Relaxed structures: Im-3m Mo(110) on Pnma YScO3(100)

6 cells of Mo(110) on 1 of YScO3(100), with [1-1-1] along [001]; the film is strained by +2.3% and −0.7% in the plane and −0.6% along its normal. The learned potential PET-MAD placed the film on the substrate, for up to three pairs of terminations. DFT then relaxed up to 6 Å on each side of the interface, with the rest of the substrate held and the rest of the film rigid, and the same atoms of each slab alone.

The strained slab of Im-3m Mo(110) alone (Mo36), relaxed in r2SCAN+rVV10:
36
Lattice="5.4169 0 0 0 7.8883 0 0 0 24" pbc="T T F"
Mo 0.363 0.549 6.561
Mo 3.071 0.549 6.561
Mo 1.266 3.178 6.561
Mo 3.974 3.178 6.561
Mo 2.169 5.808 6.561
Mo 4.877 5.808 6.561
Mo 2.168 1.864 8.658
Mo 4.876 1.864 8.658
Mo 0.362 4.493 8.658
Mo 3.071 4.493 8.658
Mo 1.265 7.122 8.658
Mo 3.974 7.122 8.658
Mo 0.362 0.549 10.885
Mo 3.071 0.549 10.885
Mo 1.265 3.179 10.885
Mo 3.973 3.179 10.885
Mo 2.168 5.808 10.885
Mo 4.876 5.808 10.885
Mo 2.167 1.865 13.098
Mo 4.875 1.865 13.098
Mo 0.361 4.494 13.098
Mo 3.07 4.494 13.098
Mo 1.264 7.124 13.098
Mo 3.973 7.124 13.098
Mo 0.365 0.548 15.311
Mo 3.074 0.548 15.311
Mo 1.268 3.178 15.311
Mo 3.976 3.178 15.311
Mo 2.171 5.807 15.311
Mo 4.879 5.807 15.311
Mo 2.169 1.864 17.412
Mo 4.877 1.864 17.412
Mo 0.363 4.494 17.412
Mo 3.072 4.494 17.412
Mo 1.266 7.123 17.412
Mo 3.975 7.123 17.412
